Relaxed structures: Fm-3m Ag(100) on Pm-3m TmIn3(100)

5 cells of Ag(100) on 2 of TmIn3(100), with [031] along [011]; the film is strained by −0.2% and −0.2% in the plane and +0.3% along its normal. The learned potential PET-MAD placed the film on the substrate, for up to three pairs of terminations. DFT then relaxed up to 6 Å on each side of the interface, with the rest of the substrate held and the rest of the film rigid, and the same atoms of each slab alone.

The interface (Ag30In18Tm6), relaxed in r2SCAN+rVV10:
54
Lattice="4.5543 4.5543 0 -4.5543 4.5543 0 0 0 38.4" pbc="T T F"
In 0.006 2.274 7.032
In -2.274 4.551 7.031
In 2.28 4.551 7.031
In 0.006 6.828 7.032
In -2.277 2.278 9.38
In 2.277 2.278 9.38
Tm 0 4.553 9.519
Tm 0 9.107 9.519
In 0 2.277 11.784
In -2.277 4.554 11.784
In 2.277 4.554 11.784
In 0 6.831 11.784
In -2.275 2.276 14.069
Tm -4.552 4.552 14.066
Tm 0.002 4.555 14.07
In -2.276 6.83 14.069
In -0.043 2.28 16.357
In 2.276 4.506 16.36
In -2.269 4.598 16.363
In 0.049 6.825 16.365
Tm 0.002 0.016 18.592
Tm 0.007 4.533 18.63
In -2.255 6.828 18.628
In 2.265 6.828 18.63
Ag 0.848 2.629 21.003
Ag -1.839 3.686 21.015
Ag 1.915 5.327 20.996
Ag -0.793 6.384 21.008
Ag 0.038 9.055 21.379
Ag 0.037 4.506 23.057
Ag -0.894 1.827 23.169
Ag 2.712 3.578 23.171
Ag -2.642 5.437 23.172
Ag 0.965 7.18 23.173
Ag 0.938 2.686 25.205
Ag -1.784 3.603 25.204
Ag 1.856 5.407 25.207
Ag -0.867 6.325 25.206
Ag 0.036 9.06 25.191
Ag -0.875 1.772 27.252
Ag 2.768 3.594 27.252
Ag 0.036 4.505 27.252
Ag -2.697 5.416 27.252
Ag 0.947 7.238 27.252
Ag 0.944 2.682 29.304
Ag -1.788 3.593 29.304
Ag 1.855 5.415 29.304
Ag -0.878 6.325 29.304
Ag 0.033 9.058 29.304
Ag -0.878 1.773 31.318
Ag 2.765 3.594 31.318
Ag 0.033 4.505 31.318
Ag -2.7 5.416 31.318
Ag 0.944 7.238 31.318

The strained slab of Fm-3m Ag(100) alone (Ag30), relaxed in r2SCAN+rVV10:
30
Lattice="4.5543 4.5543 0 -4.5543 4.5543 0 0 0 24" pbc="T T F"
Ag 0.943 2.681 6.913
Ag -1.789 3.592 6.913
Ag 1.854 5.414 6.913
Ag -0.878 6.324 6.913
Ag 0.032 9.057 6.913
Ag -0.878 1.769 8.928
Ag 2.765 3.591 8.928
Ag 0.033 4.502 8.928
Ag -2.7 5.412 8.928
Ag 0.944 7.234 8.928
Ag 0.945 2.68 10.979
Ag -1.787 3.59 10.979
Ag 1.856 5.412 10.979
Ag -0.877 6.323 10.979
Ag 0.034 9.056 10.979
Ag -0.876 1.769 13.021
Ag 2.768 3.59 13.021
Ag 0.035 4.501 13.021
Ag -2.697 5.412 13.021
Ag 0.946 7.234 13.021
Ag 0.944 2.678 15.073
Ag -1.789 3.589 15.073
Ag 1.855 5.411 15.073
Ag -0.878 6.322 15.073
Ag 0.033 9.054 15.073
Ag -0.878 1.769 17.087
Ag 2.765 3.59 17.087
Ag 0.032 4.501 17.087
Ag -2.7 5.412 17.087
Ag 0.943 7.234 17.087

The interface (Ag30In18Tm6), relaxed in r2SCAN+rVV10:
54
Lattice="4.5543 4.5543 0 -4.5543 4.5543 0 0 0 38.4" pbc="T T F"
In 2.273 2.277 7.123
In 2.273 6.831 7.123
Tm -0.005 4.555 7.265
Tm 4.549 4.555 7.265
In -0.005 2.279 9.5
In -2.283 4.554 9.502
In 2.272 4.554 9.502
In -0.005 6.833 9.5
Tm 0 0 11.838
In -2.277 2.277 11.838
In 2.277 2.277 11.838
Tm 0 4.554 11.838
In -0.037 2.278 14.103
In 2.278 4.518 14.103
In -2.277 4.592 14.103
In 0.037 6.833 14.103
Tm 0.001 4.556 16.35
Tm 0.001 0.001 16.361
In -2.276 2.279 16.378
In 2.278 2.279 16.378
In 0.316 2.289 18.713
In -2.266 4.241 18.716
In 2.268 4.872 18.714
In -0.315 6.825 18.716
Ag 0.003 4.562 20.784
Ag -0.975 1.792 21.082
Ag 2.773 3.587 21.084
Ag -2.768 5.54 21.081
Ag 0.978 7.333 21.083
Ag 0.003 0.009 23.125
Ag 0.881 2.765 23.084
Ag -1.796 3.685 23.084
Ag 1.801 5.442 23.085
Ag -0.876 6.361 23.084
Ag -0.922 1.829 25.139
Ag 2.737 3.639 25.139
Ag -2.731 5.488 25.139
Ag 0.927 7.298 25.139
Ag 0.003 4.563 25.164
Ag 0.003 0.009 27.187
Ag 0.913 2.742 27.187
Ag -1.819 3.653 27.187
Ag 1.824 5.474 27.187
Ag -0.908 6.385 27.187
Ag -0.911 1.83 29.239
Ag 2.733 3.651 29.239
Ag 0 4.562 29.239
Ag -2.732 5.473 29.239
Ag 0.911 7.295 29.239
Ag 0 0.009 31.254
Ag 0.911 2.742 31.254
Ag -1.822 3.653 31.254
Ag 1.821 5.474 31.254
Ag -0.911 6.385 31.254
